Relaxed surfaces of Nb3Mo4W2 (I4/mmm)

Miller indices refer to the conventional cell with roughly a = 3.2 Å, c = 28.8 Å. A slab's termination, or an adsorbate's site, needn't be the most stable one. Unless it was free, the lattice is the bulk crystal's, which may come from another functional.

A (110) slab (16 Mo, 12 Nb and 8 W atoms), relaxed in r2SCAN:
36
Lattice="4.5197 0 0 -2.2599 14.437 0 0 0 21.5596" pbc="T T F"
Nb 0 0 7.431
Mo 2.26 1.639 7.415
Nb 0 3.223 7.417
Nb 2.26 11.214 7.417
Mo 0 12.798 7.415
Mo 2.26 4.93 7.469
W 0 6.413 7.549
W 2.26 8.024 7.549
Mo 0 9.507 7.469
Nb 2.26 0 9.631
Mo 0 1.623 9.629
Nb 2.259 3.213 9.629
Nb 0 11.224 9.629
Mo 2.26 12.814 9.629
Mo 0 4.863 9.652
W 2.26 6.407 9.662
W 0 8.03 9.662
Mo 2.26 9.574 9.652
Nb 0 0 11.929
Mo 2.26 1.623 11.93
Nb 0 3.213 11.931
Mo 2.26 4.863 11.907
W 0 6.407 11.897
W 2.26 8.03 11.897
Mo 0 9.574 11.907
Nb 2.26 11.224 11.931
Mo 0 12.814 11.93
W 2.26 6.413 14.011
W 0 8.024 14.011
Nb 2.26 0 14.129
Mo 0 1.639 14.145
Nb 2.26 3.223 14.143
Mo 0 4.93 14.091
Mo 2.26 9.507 14.091
Nb 0 11.214 14.143
Mo 2.26 12.798 14.145

A (110) slab with C added as an adsorbate (1 C, 32 Mo, 24 Nb and 16 W atoms), relaxed in r2SCAN with the first 36 atoms held:
73
Lattice="9.0394 0 0 -2.2599 14.437 0 0 0 21.5596" pbc="T T F"
Nb 0 0 6.181
Nb 4.52 0 6.181
Mo 2.26 1.639 6.165
Mo 6.78 1.639 6.165
Nb 0 3.223 6.167
Nb 4.519 3.223 6.167
Mo 2.26 4.93 6.219
Mo 6.78 4.93 6.219
Mo 0 9.507 6.219
Mo 4.52 9.507 6.219
Nb 2.26 11.214 6.167
Nb 6.78 11.214 6.167
Mo 0 12.798 6.165
Mo 4.519 12.798 6.165
W 0 6.413 6.299
W 4.519 6.413 6.299
W 2.26 8.024 6.299
W 6.78 8.024 6.299
Nb 2.26 0 8.381
Nb 6.78 0 8.381
Mo 0 1.623 8.379
Mo 4.52 1.623 8.379
Nb 2.259 3.213 8.379
Nb 6.779 3.213 8.379
Mo 0 4.863 8.402
Mo 4.52 4.863 8.402
W 2.26 6.407 8.412
W 6.779 6.407 8.412
W 0 8.03 8.412
W 4.52 8.03 8.412
Mo 2.26 9.574 8.402
Mo 6.779 9.574 8.402
Nb 0 11.224 8.379
Nb 4.52 11.224 8.379
Mo 2.26 12.814 8.379
Mo 6.779 12.814 8.379
Nb 4.52 0.051 10.647
Mo 6.781 4.865 10.649
W -0.008 6.399 10.642
W 4.527 6.401 10.641
W 2.259 8.004 10.622
W 6.78 8.037 10.636
Nb 0 0 10.661
Mo 2.251 1.639 10.675
Mo 6.788 1.64 10.677
Nb -0.001 3.214 10.672
Nb 4.52 3.224 10.677
Mo 2.259 4.861 10.651
Mo -0.002 9.567 10.676
Mo 4.522 9.565 10.676
Nb 2.26 11.239 10.732
Nb 6.78 11.229 10.699
Mo 0.001 12.824 10.699
Mo 4.521 12.822 10.698
Mo -0.003 4.908 12.844
Mo 4.522 4.922 12.844
W 2.258 6.37 12.761
W 6.782 6.39 12.76
W -0.07 7.974 12.769
W 4.588 7.974 12.769
Nb 2.192 0.079 12.887
Nb 6.856 0.077 12.89
Mo -0.003 1.678 12.882
Mo 4.516 1.722 12.903
Nb 2.259 3.261 12.913
Nb 6.781 3.266 12.91
Mo 2.26 9.259 12.875
Mo 6.782 9.528 12.878
Nb 0.015 11.233 12.907
Nb 4.508 11.226 12.906
Mo 6.779 12.844 12.937
Mo 2.263 13.181 12.929
C 2.261 11.22 13.195

A (110) slab (32 Mo, 24 Nb and 16 W atoms), relaxed in r2SCAN with the first 36 atoms held:
72
Lattice="9.0394 0 0 -2.2599 14.437 0 0 0 21.5596" pbc="T T F"
Nb 0 0 6.181
Nb 4.52 0 6.181
Mo 2.26 1.639 6.165
Mo 6.78 1.639 6.165
Nb 0 3.223 6.167
Nb 4.519 3.223 6.167
Mo 2.26 4.93 6.219
Mo 6.78 4.93 6.219
Mo 0 9.507 6.219
Mo 4.52 9.507 6.219
Nb 2.26 11.214 6.167
Nb 6.78 11.214 6.167
Mo 0 12.798 6.165
Mo 4.519 12.798 6.165
W 0 6.413 6.299
W 4.519 6.413 6.299
W 2.26 8.024 6.299
W 6.78 8.024 6.299
Nb 2.26 0 8.381
Nb 6.78 0 8.381
Mo 0 1.623 8.379
Mo 4.52 1.623 8.379
Nb 2.259 3.213 8.379
Nb 6.779 3.213 8.379
Mo 0 4.863 8.402
Mo 4.52 4.863 8.402
W 2.26 6.407 8.412
W 6.779 6.407 8.412
W 0 8.03 8.412
W 4.52 8.03 8.412
Mo 2.26 9.574 8.402
Mo 6.779 9.574 8.402
Nb 0 11.224 8.379
Nb 4.52 11.224 8.379
Mo 2.26 12.814 8.379
Mo 6.779 12.814 8.379
W 0 6.406 10.645
W 4.52 6.407 10.645
W 2.259 8.032 10.645
W 6.779 8.031 10.645
Nb 0 0 10.679
Nb 4.519 0 10.678
Mo 2.259 1.624 10.68
Mo 6.778 1.624 10.681
Nb 0 3.212 10.68
Nb 4.519 3.213 10.68
Mo 2.26 4.864 10.657
Mo 6.779 4.863 10.658
Mo 0 9.574 10.657
Mo 4.52 9.574 10.657
Nb 2.26 11.225 10.68
Nb 6.78 11.225 10.68
Mo 0.001 12.814 10.68
Mo 4.521 12.814 10.681
Mo -0.002 4.93 12.841
Mo 4.517 4.93 12.842
W 2.262 6.416 12.76
W 6.781 6.416 12.761
W -0.002 8.023 12.76
W 4.518 8.023 12.76
Mo 2.262 9.508 12.84
Mo 6.782 9.509 12.841
Nb 2.26 0.001 12.879
Nb 6.78 0 12.878
Mo -0.004 1.638 12.891
Mo 4.515 1.639 12.892
Nb 2.259 3.231 12.895
Nb 6.778 3.23 12.894
Nb 0.002 11.209 12.895
Nb 4.521 11.209 12.895
Mo 2.264 12.801 12.892
Mo 6.785 12.8 12.892

A (110) slab with O added as an adsorbate (32 Mo, 24 Nb, 1 O and 16 W atoms), relaxed in r2SCAN with the first 36 atoms held:
73
Lattice="9.0394 0 0 -2.2599 14.437 0 0 0 21.5596" pbc="T T F"
Nb 0 0 6.181
Nb 4.52 0 6.181
Mo 2.26 1.639 6.165
Mo 6.78 1.639 6.165
Nb 0 3.223 6.167
Nb 4.519 3.223 6.167
Mo 2.26 4.93 6.219
Mo 6.78 4.93 6.219
Mo 0 9.507 6.219
Mo 4.52 9.507 6.219
Nb 2.26 11.214 6.167
Nb 6.78 11.214 6.167
Mo 0 12.798 6.165
Mo 4.519 12.798 6.165
W 0 6.413 6.299
W 4.519 6.413 6.299
W 2.26 8.024 6.299
W 6.78 8.024 6.299
Nb 2.26 0 8.381
Nb 6.78 0 8.381
Mo 0 1.623 8.379
Mo 4.52 1.623 8.379
Nb 2.259 3.213 8.379
Nb 6.779 3.213 8.379
Mo 0 4.863 8.402
Mo 4.52 4.863 8.402
W 2.26 6.407 8.412
W 6.779 6.407 8.412
W 0 8.03 8.412
W 4.52 8.03 8.412
Mo 2.26 9.574 8.402
Mo 6.779 9.574 8.402
Nb 0 11.224 8.379
Nb 4.52 11.224 8.379
Mo 2.26 12.814 8.379
Mo 6.779 12.814 8.379
Mo 2.267 4.871 10.649
W -0.001 6.403 10.647
W 4.523 6.407 10.645
W 2.261 8.032 10.647
W 6.781 8.035 10.645
Mo 2.259 1.627 10.699
Mo 6.769 1.622 10.668
Nb -0.006 3.216 10.692
Nb 4.521 3.215 10.687
Mo 6.776 4.864 10.656
Mo 0.004 9.57 10.659
Mo 4.52 9.575 10.657
Nb 2.262 11.224 10.675
Nb 6.78 11.228 10.68
Mo 0.009 12.8 10.669
Mo 4.514 12.817 10.678
Nb 2.261 14.435 10.682
Nb 6.776 14.43 10.689
Mo -0.01 4.931 12.828
W 2.269 6.405 12.751
W 6.78 6.432 12.762
W 0.001 8.017 12.76
W 4.526 8.024 12.758
Mo 2.265 9.504 12.846
Mo 6.783 9.515 12.836
Nb 2.259 0.013 12.94
Nb 6.766 0.009 12.893
Mo -0.098 1.641 12.91
Mo 4.602 1.635 12.89
Nb 6.76 3.227 12.916
Mo 4.536 4.936 12.857
Nb 0.02 11.224 12.878
Nb 4.508 11.186 12.897
Mo 2.267 12.797 12.904
Mo 6.771 12.794 12.873
Nb 2.263 3.222 12.959
O 1.7 1.63 14.06

A (110) slab with O added as an adsorbate (32 Mo, 24 Nb, 1 O and 16 W atoms), relaxed in r2SCAN with the first 36 atoms held:
73
Lattice="9.0394 0 0 -2.2599 14.437 0 0 0 21.5596" pbc="T T F"
Nb 0 0 6.181
Nb 4.52 0 6.181
Mo 2.26 1.639 6.165
Mo 6.78 1.639 6.165
Nb 0 3.223 6.167
Nb 4.519 3.223 6.167
Mo 2.26 4.93 6.219
Mo 6.78 4.93 6.219
Mo 0 9.507 6.219
Mo 4.52 9.507 6.219
Nb 2.26 11.214 6.167
Nb 6.78 11.214 6.167
Mo 0 12.798 6.165
Mo 4.519 12.798 6.165
W 0 6.413 6.299
W 4.519 6.413 6.299
W 2.26 8.024 6.299
W 6.78 8.024 6.299
Nb 2.26 0 8.381
Nb 6.78 0 8.381
Mo 0 1.623 8.379
Mo 4.52 1.623 8.379
Nb 2.259 3.213 8.379
Nb 6.779 3.213 8.379
Mo 0 4.863 8.402
Mo 4.52 4.863 8.402
W 2.26 6.407 8.412
W 6.779 6.407 8.412
W 0 8.03 8.412
W 4.52 8.03 8.412
Mo 2.26 9.574 8.402
Mo 6.779 9.574 8.402
Nb 0 11.224 8.379
Nb 4.52 11.224 8.379
Mo 2.26 12.814 8.379
Mo 6.779 12.814 8.379
Mo 6.777 4.864 10.647
W 2.266 8.039 10.629
W 6.774 8.034 10.646
Nb 0.001 0.001 10.68
Mo 2.266 1.615 10.671
Mo 6.778 1.624 10.678
Nb 0.004 3.208 10.691
Nb 4.522 3.209 10.688
Mo 2.262 4.873 10.673
W 0 6.405 10.651
W 4.516 6.41 10.655
Mo 0 9.571 10.655
Mo 4.518 9.571 10.658
Nb 2.261 11.225 10.68
Nb 6.778 11.227 10.68
Mo 0.004 12.81 10.683
Mo 4.52 12.813 10.68
Nb 2.263 14.435 10.674
W 0.008 8.023 12.74
Mo 4.618 4.907 12.846
W 2.263 6.402 12.834
W 6.776 6.414 12.761
W 4.5 8.012 12.771
Mo 2.266 9.497 12.832
Mo 6.78 9.519 12.841
Mo -0.008 1.62 12.882
Mo 4.526 1.625 12.903
Nb 2.258 3.214 12.948
Nb 6.787 3.232 12.905
Mo -0.056 4.933 12.864
Nb 0.001 11.191 12.891
Nb 4.524 11.2 12.895
Mo 2.269 12.781 12.9
Mo 6.776 12.803 12.888
Nb 0.023 14.435 12.868
Nb 4.511 14.416 12.879
O 1.74 4.903 14.026

A (109) slab (16 Mo, 12 Nb and 8 W atoms), relaxed in r2SCAN:
36
Lattice="3.1959 0 0 -1.598 20.3779 0 0 0 21.6766" pbc="T T F"
Nb 1.598 18.173 7.426
Mo 0 6.71 7.532
Nb 1.598 9.089 7.495
Mo 0 11.35 7.473
Nb 1.598 13.612 7.468
Mo 0 15.953 7.469
Mo 1.598 0.116 7.56
W 0 2.295 7.599
W 1.598 4.534 7.623
Nb 1.598 15.918 9.645
W 0 0.027 9.699
Mo 0 4.509 9.743
Nb 1.598 6.817 9.73
Mo 0 9.083 9.68
Nb 1.598 11.359 9.685
Mo 0 13.64 9.665
Mo 0 18.213 9.692
W 1.598 2.294 9.761
Nb 1.598 13.639 11.946
Mo 0 15.947 11.934
W 1.598 18.163 11.915
W 1.598 0.051 11.978
Mo 0 2.244 11.985
Nb 1.598 4.538 12.031
Mo 0 6.817 12.012
Nb 1.598 9.097 11.992
Mo 0 11.374 11.996
Mo 0 13.746 14.144
W 1.598 15.922 14.054
W 0 18.161 14.077
Mo 1.598 20.341 14.116
Mo 0 4.503 14.207
Nb 1.598 6.844 14.209
Mo 0 9.106 14.204
Nb 1.598 11.367 14.182
Nb 1.598 2.283 14.251

A (109) slab with C added as an adsorbate (1 C, 32 Mo, 24 Nb and 16 W atoms), relaxed in r2SCAN with the first 36 atoms held:
73
Lattice="6.3918 0 0 -1.598 20.3779 0 0 0 21.6766" pbc="T T F"
Nb 1.598 9.089 6.245
Nb 4.794 9.089 6.245
Mo 0 11.35 6.223
Mo 3.196 11.35 6.223
Nb 1.598 13.612 6.218
Nb 4.794 13.612 6.218
Mo 0 15.953 6.219
Mo 3.196 15.953 6.219
Nb 1.598 18.173 6.176
Nb 4.794 18.173 6.176
Mo 1.598 0.116 6.31
Mo 4.794 0.116 6.31
W 0 2.295 6.349
W 3.196 2.295 6.349
Mo 0 6.71 6.282
Mo 3.196 6.71 6.282
W 1.598 4.534 6.373
W 4.794 4.534 6.373
W 0 0.027 8.449
W 3.196 0.027 8.449
Mo 0 9.083 8.43
Mo 3.196 9.083 8.43
Nb 1.598 11.359 8.435
Nb 4.794 11.359 8.435
Mo 0 13.64 8.415
Mo 3.196 13.64 8.415
Nb 1.598 15.918 8.395
Nb 4.794 15.918 8.395
Mo 0 18.213 8.442
Mo 3.196 18.213 8.442
W 1.598 2.294 8.511
W 4.794 2.294 8.511
Mo 0 4.509 8.493
Mo 3.196 4.509 8.493
Nb 1.598 6.817 8.48
Nb 4.794 6.817 8.48
W 1.598 18.165 10.643
W 4.794 18.163 10.59
W 1.598 0.049 10.739
W 4.793 0.049 10.739
Mo 0 2.248 10.734
Mo 3.196 2.235 10.748
Nb 1.599 9.105 10.743
Nb 4.793 9.1 10.741
Mo 0 11.38 10.741
Mo 3.196 11.38 10.741
Nb 4.794 13.631 10.693
Nb 1.599 13.651 10.706
Mo 0.003 15.941 10.703
Mo 3.194 15.941 10.702
Nb 1.596 4.539 10.785
Nb 4.794 4.539 10.786
Mo 0.001 6.819 10.763
Mo 3.195 6.817 10.763
W 4.793 15.885 12.793
W -0.055 18.16 12.829
W 3.251 18.159 12.829
Mo 0 0 12.867
Nb 1.598 11.389 12.94
Mo 0.015 13.723 12.918
Mo 3.182 13.722 12.915
W 1.599 15.95 12.888
Mo 1.596 20.296 12.939
Nb 1.616 2.284 13.003
Nb 4.775 2.284 13.005
Mo 0 4.524 12.971
Mo 3.194 4.508 12.958
Nb 1.594 6.842 12.966
Nb 4.797 6.843 12.963
Mo -0.002 9.115 12.952
Mo 3.2 9.119 12.957
Nb 4.794 11.371 12.952
C 1.598 18.035 13.935

A (109) slab with C added as an adsorbate (1 C, 32 Mo, 24 Nb and 16 W atoms), relaxed in r2SCAN with the first 36 atoms held:
73
Lattice="6.3918 0 0 -1.598 20.3779 0 0 0 21.6766" pbc="T T F"
Nb 1.598 9.089 6.245
Nb 4.794 9.089 6.245
Mo 0 11.35 6.223
Mo 3.196 11.35 6.223
Nb 1.598 13.612 6.218
Nb 4.794 13.612 6.218
Mo 0 15.953 6.219
Mo 3.196 15.953 6.219
Nb 1.598 18.173 6.176
Nb 4.794 18.173 6.176
Mo 1.598 0.116 6.31
Mo 4.794 0.116 6.31
W 0 2.295 6.349
W 3.196 2.295 6.349
Mo 0 6.71 6.282
Mo 3.196 6.71 6.282
W 1.598 4.534 6.373
W 4.794 4.534 6.373
W 0 0.027 8.449
W 3.196 0.027 8.449
Mo 0 9.083 8.43
Mo 3.196 9.083 8.43
Nb 1.598 11.359 8.435
Nb 4.794 11.359 8.435
Mo 0 13.64 8.415
Mo 3.196 13.64 8.415
Nb 1.598 15.918 8.395
Nb 4.794 15.918 8.395
Mo 0 18.213 8.442
Mo 3.196 18.213 8.442
W 1.598 2.294 8.511
W 4.794 2.294 8.511
Mo 0 4.509 8.493
Mo 3.196 4.509 8.493
Nb 1.598 6.817 8.48
Nb 4.794 6.817 8.48
Nb 4.794 13.621 10.624
W 4.794 18.187 10.649
W 1.598 0.06 10.723
W 4.795 0.059 10.723
Mo 0 2.252 10.731
Mo 3.196 2.255 10.731
Nb 1.598 9.098 10.744
Nb 4.793 9.068 10.72
Nb 1.598 13.63 10.741
Mo -0.001 15.955 10.707
Mo 3.197 15.956 10.707
W 1.598 18.172 10.664
Nb 1.598 4.543 10.778
Nb 4.793 4.541 10.779
Mo 0.001 6.812 10.759
Mo 3.194 6.812 10.759
Mo 0.001 11.357 10.76
Mo 3.194 11.357 10.76
W 1.597 15.926 12.808
W 4.794 16.061 12.8
W 0.021 18.201 12.845
W 3.178 18.203 12.845
Mo 1.597 20.346 12.858
Mo 4.795 20.346 12.859
Nb 1.599 2.306 13.001
Nb 4.794 2.303 13.004
Mo -0.003 4.506 12.965
Mo 3.199 4.509 12.965
Nb 1.597 6.831 12.969
Nb 4.793 6.828 12.972
Mo 0.021 9.065 12.976
Mo 3.173 9.067 12.975
Nb 4.794 11.161 12.967
Nb 1.599 11.413 12.959
Mo -0.323 13.7 12.969
Mo 3.519 13.7 12.969
C 1.598 13.767 13.203

A (109) slab with C added as an adsorbate (1 C, 32 Mo, 24 Nb and 16 W atoms), relaxed in r2SCAN with the first 36 atoms held:
73
Lattice="6.3918 0 0 -1.598 20.3779 0 0 0 21.6766" pbc="T T F"
Nb 1.598 9.089 6.245
Nb 4.794 9.089 6.245
Mo 0 11.35 6.223
Mo 3.196 11.35 6.223
Nb 1.598 13.612 6.218
Nb 4.794 13.612 6.218
Mo 0 15.953 6.219
Mo 3.196 15.953 6.219
Nb 1.598 18.173 6.176
Nb 4.794 18.173 6.176
Mo 1.598 0.116 6.31
Mo 4.794 0.116 6.31
W 0 2.295 6.349
W 3.196 2.295 6.349
Mo 0 6.71 6.282
Mo 3.196 6.71 6.282
W 1.598 4.534 6.373
W 4.794 4.534 6.373
W 0 0.027 8.449
W 3.196 0.027 8.449
Mo 0 9.083 8.43
Mo 3.196 9.083 8.43
Nb 1.598 11.359 8.435
Nb 4.794 11.359 8.435
Mo 0 13.64 8.415
Mo 3.196 13.64 8.415
Nb 1.598 15.918 8.395
Nb 4.794 15.918 8.395
Mo 0 18.213 8.442
Mo 3.196 18.213 8.442
W 1.598 2.294 8.511
W 4.794 2.294 8.511
Mo 0 4.509 8.493
Mo 3.196 4.509 8.493
Nb 1.598 6.817 8.48
Nb 4.794 6.817 8.48
W 1.598 0.056 10.725
W 4.793 0.056 10.726
Mo 3.195 2.25 10.734
Mo 0.002 2.25 10.734
Nb 1.598 9.102 10.715
Nb 4.794 9.097 10.683
Nb 1.598 13.625 10.708
Nb 4.794 13.641 10.691
Mo 0.001 15.94 10.687
Mo 3.195 15.941 10.686
W 1.598 18.162 10.661
W 4.795 18.165 10.661
Nb 4.793 4.538 10.782
Nb 1.597 4.556 10.798
Mo -0.001 6.815 10.773
Mo 3.196 6.816 10.773
Mo -0.003 11.38 10.756
Mo 3.198 11.381 10.756
W 1.598 15.92 12.804
W 4.794 15.922 12.809
W -0.004 18.164 12.822
W 3.201 18.167 12.82
Nb 4.793 11.434 12.949
Mo 0.009 13.76 12.919
Mo 3.188 13.758 12.92
Mo 1.603 20.341 12.863
Mo 4.79 20.339 12.862
Nb 1.598 2.276 13
Nb 4.794 2.276 13.003
Mo 0.01 4.503 12.975
Mo 3.185 4.5 12.974
Nb 4.794 6.78 12.986
Nb 1.599 6.881 13.046
Mo -0.036 9.111 12.968
Mo 3.231 9.11 12.968
Nb 1.597 11.366 13.034
C 1.597 9.175 14.05

A (109) slab with O added as an adsorbate (32 Mo, 24 Nb, 1 O and 16 W atoms), relaxed in r2SCAN with the first 36 atoms held:
73
Lattice="6.3918 0 0 -1.598 20.3779 0 0 0 21.6766" pbc="T T F"
Nb 1.598 9.089 6.245
Nb 4.794 9.089 6.245
Mo 0 11.35 6.223
Mo 3.196 11.35 6.223
Nb 1.598 13.612 6.218
Nb 4.794 13.612 6.218
Mo 0 15.953 6.219
Mo 3.196 15.953 6.219
Nb 1.598 18.173 6.176
Nb 4.794 18.173 6.176
Mo 1.598 0.116 6.31
Mo 4.794 0.116 6.31
W 0 2.295 6.349
W 3.196 2.295 6.349
Mo 0 6.71 6.282
Mo 3.196 6.71 6.282
W 1.598 4.534 6.373
W 4.794 4.534 6.373
W 0 0.027 8.449
W 3.196 0.027 8.449
Mo 0 9.083 8.43
Mo 3.196 9.083 8.43
Nb 1.598 11.359 8.435
Nb 4.794 11.359 8.435
Mo 0 13.64 8.415
Mo 3.196 13.64 8.415
Nb 1.598 15.918 8.395
Nb 4.794 15.918 8.395
Mo 0 18.213 8.442
Mo 3.196 18.213 8.442
W 1.598 2.294 8.511
W 4.794 2.294 8.511
Mo 0 4.509 8.493
Mo 3.196 4.509 8.493
Nb 1.598 6.817 8.48
Nb 4.794 6.817 8.48
W 1.598 0.056 10.725
W 4.794 0.057 10.724
Mo 0.001 2.249 10.732
Mo 3.196 2.25 10.732
Mo 3.195 11.362 10.721
Nb 1.606 13.638 10.714
Nb 4.786 13.639 10.713
Mo 0 15.952 10.679
Mo 3.196 15.955 10.681
W 1.599 18.168 10.658
W 4.793 18.168 10.658
Nb 1.599 4.541 10.779
Nb 4.792 4.541 10.779
Mo 0 6.808 10.755
Mo 3.196 6.814 10.756
Nb 1.602 9.089 10.75
Nb 4.79 9.089 10.752
Mo 0 11.366 10.76
W 1.59 15.944 12.809
W 4.804 15.946 12.807
W 0.003 18.168 12.819
W 3.194 18.17 12.827
Mo 0.004 8.99 12.948
Mo 3.197 13.778 12.873
Mo 1.6 20.35 12.858
Mo 4.793 20.345 12.86
Nb 1.599 2.283 13
Nb 4.795 2.279 12.997
Mo -0.001 4.514 12.96
Mo 3.196 4.521 12.963
Nb 1.589 6.823 12.977
Nb 4.803 6.819 12.979
Mo 3.197 9.084 12.98
Nb 1.581 11.365 12.985
Nb 4.809 11.373 12.985
Mo -0.001 13.814 12.95
O 0.002 12.065 14.083

A (109) slab with O added as an adsorbate (32 Mo, 24 Nb, 1 O and 16 W atoms), relaxed in r2SCAN with the first 36 atoms held:
73
Lattice="6.3918 0 0 -1.598 20.3779 0 0 0 21.6766" pbc="T T F"
Nb 1.598 9.089 6.245
Nb 4.794 9.089 6.245
Mo 0 11.35 6.223
Mo 3.196 11.35 6.223
Nb 1.598 13.612 6.218
Nb 4.794 13.612 6.218
Mo 0 15.953 6.219
Mo 3.196 15.953 6.219
Nb 1.598 18.173 6.176
Nb 4.794 18.173 6.176
Mo 1.598 0.116 6.31
Mo 4.794 0.116 6.31
W 0 2.295 6.349
W 3.196 2.295 6.349
Mo 0 6.71 6.282
Mo 3.196 6.71 6.282
W 1.598 4.534 6.373
W 4.794 4.534 6.373
W 0 0.027 8.449
W 3.196 0.027 8.449
Mo 0 9.083 8.43
Mo 3.196 9.083 8.43
Nb 1.598 11.359 8.435
Nb 4.794 11.359 8.435
Mo 0 13.64 8.415
Mo 3.196 13.64 8.415
Nb 1.598 15.918 8.395
Nb 4.794 15.918 8.395
Mo 0 18.213 8.442
Mo 3.196 18.213 8.442
W 1.598 2.294 8.511
W 4.794 2.294 8.511
Mo 0 4.509 8.493
Mo 3.196 4.509 8.493
Nb 1.598 6.817 8.48
Nb 4.794 6.817 8.48
W 4.794 0.047 10.723
W 1.598 0.052 10.729
Mo -0.003 2.248 10.74
Mo 3.199 2.247 10.74
Nb 1.598 9.104 10.73
Nb 4.793 9.095 10.74
Mo -0.002 11.373 10.738
Mo 3.197 11.374 10.737
Nb 1.598 13.634 10.694
Nb 4.795 13.634 10.692
Mo 0 15.942 10.685
Mo 3.196 15.941 10.683
W 1.598 18.162 10.659
W 4.794 18.162 10.66
Nb 1.597 4.551 10.802
Nb 4.793 4.565 10.763
Mo -0.002 6.821 10.775
Mo 3.197 6.821 10.776
W 1.599 15.916 12.801
W 4.794 15.909 12.797
W -0.001 18.156 12.82
W 3.198 18.155 12.826
Nb 4.794 2.271 12.948
Nb 1.6 11.367 12.939
Nb 4.793 11.382 12.936
Mo 0.002 13.736 12.901
Mo 3.194 13.739 12.899
Mo 1.596 20.308 12.869
Mo 4.797 20.31 12.873
Mo 0.003 4.542 13.011
Mo 3.192 4.537 13.011
Nb 4.792 6.84 12.995
Nb 1.594 6.954 12.99
Mo 0.003 9.13 12.964
Mo 3.191 9.136 12.966
Nb 1.6 2.232 13.054
O 1.597 3.991 14.167
